Relaxed crystal structures

NiRhP (P4/nmm), relaxed in r2SCAN+rVV10:
{"group": "P4/nmm", "origin": 2, "cell": {"a": 3.478, "c": 5.826}, "sites": [["Ni", "2a", 0.75, 0.25, 0], ["Rh", "2c", 0.25, 0.25, 0.3679], ["P", "2c", 0.25, 0.25, 0.7528]]}

LaRhP (I41md), relaxed in r2SCAN+rVV10:
{"group": "I4_1md", "cell": {"a": 4.123, "c": 14.36}, "sites": [["La", "4a", 0, 0, 0], ["Rh", "4a", 0, 0, 0.5874], ["P", "4a", 0, 0, 0.4208]]}

LaPtP (P63/mmc), relaxed in r2SCAN+rVV10:
{"group": "P6_3/mmc", "cell": {"a": 4.22, "c": 16.332}, "sites": [["La", "2a", 0, 0, 0], ["La", "2b", 0, 0, 0.25], ["Pt", "4f", "1/3", "2/3", 0.1259], ["P", "4f", "1/3", "2/3", 0.6241]]}

LaPtP (I41md), relaxed in r2SCAN+rVV10:
{"group": "I4_1md", "cell": {"a": 4.163, "c": 14.535}, "sites": [["La", "4a", 0, 0, 0], ["Pt", "4a", 0, 0, 0.5856], ["P", "4a", 0, 0, 0.4173]]}

CaRuP (P4/nmm), relaxed in r2SCAN+rVV10:
{"group": "P4/nmm", "origin": 2, "cell": {"a": 4.062, "c": 6.619}, "sites": [["Ru", "2a", 0.75, 0.25, 0], ["Ca", "2c", 0.25, 0.25, 0.3352], ["P", "2c", 0.25, 0.25, 0.8155]]}

LiOsP (P4/nmm), relaxed in r2SCAN+rVV10:
{"group": "P4/nmm", "origin": 2, "cell": {"a": 3.967, "c": 5.824}, "sites": [["Os", "2a", 0.75, 0.25, 0], ["Li", "2c", 0.25, 0.25, 0.3487], ["P", "2c", 0.25, 0.25, 0.7854]]}

LiIrP (P4/nmm), relaxed in r2SCAN+rVV10:
{"group": "P4/nmm", "origin": 2, "cell": {"a": 3.906, "c": 5.88}, "sites": [["Ir", "2a", 0.75, 0.25, 0], ["Li", "2c", 0.25, 0.25, 0.3426], ["P", "2c", 0.25, 0.25, 0.7707]]}

LiOsP (P4/nmm), relaxed in r2SCAN+rVV10:
{"group": "P4/nmm", "origin": 2, "cell": {"a": 4.036, "c": 5.542}, "sites": [["Os", "2a", 0.75, 0.25, 0], ["Li", "2b", 0.75, 0.25, 0.5], ["P", "2c", 0.25, 0.25, 0.79]]}

BaRuP (P4/mmm), no spin, relaxed in r2SCAN+rVV10:
{"group": "P4/mmm", "cell": {"a": 4.038, "c": 19.639}, "sites": [["Ba", "1a", 0, 0, 0], ["Ba", "1b", 0, 0, 0.5], ["Ba", "2h", 0.5, 0.5, 0.2988], ["Ru", "4i", 0, 0.5, 0.1542], ["P", "2h", 0.5, 0.5, 0.0972], ["P", "2g", 0, 0, 0.2135]]}

LaRuP (P4/nmm), relaxed in r2SCAN+rVV10:
{"group": "P4/nmm", "origin": 2, "cell": {"a": 4.014, "c": 8.054}, "sites": [["Ru", "2a", 0.75, 0.25, 0], ["La", "2c", 0.25, 0.25, 0.3021], ["P", "2c", 0.25, 0.25, 0.8467]]}
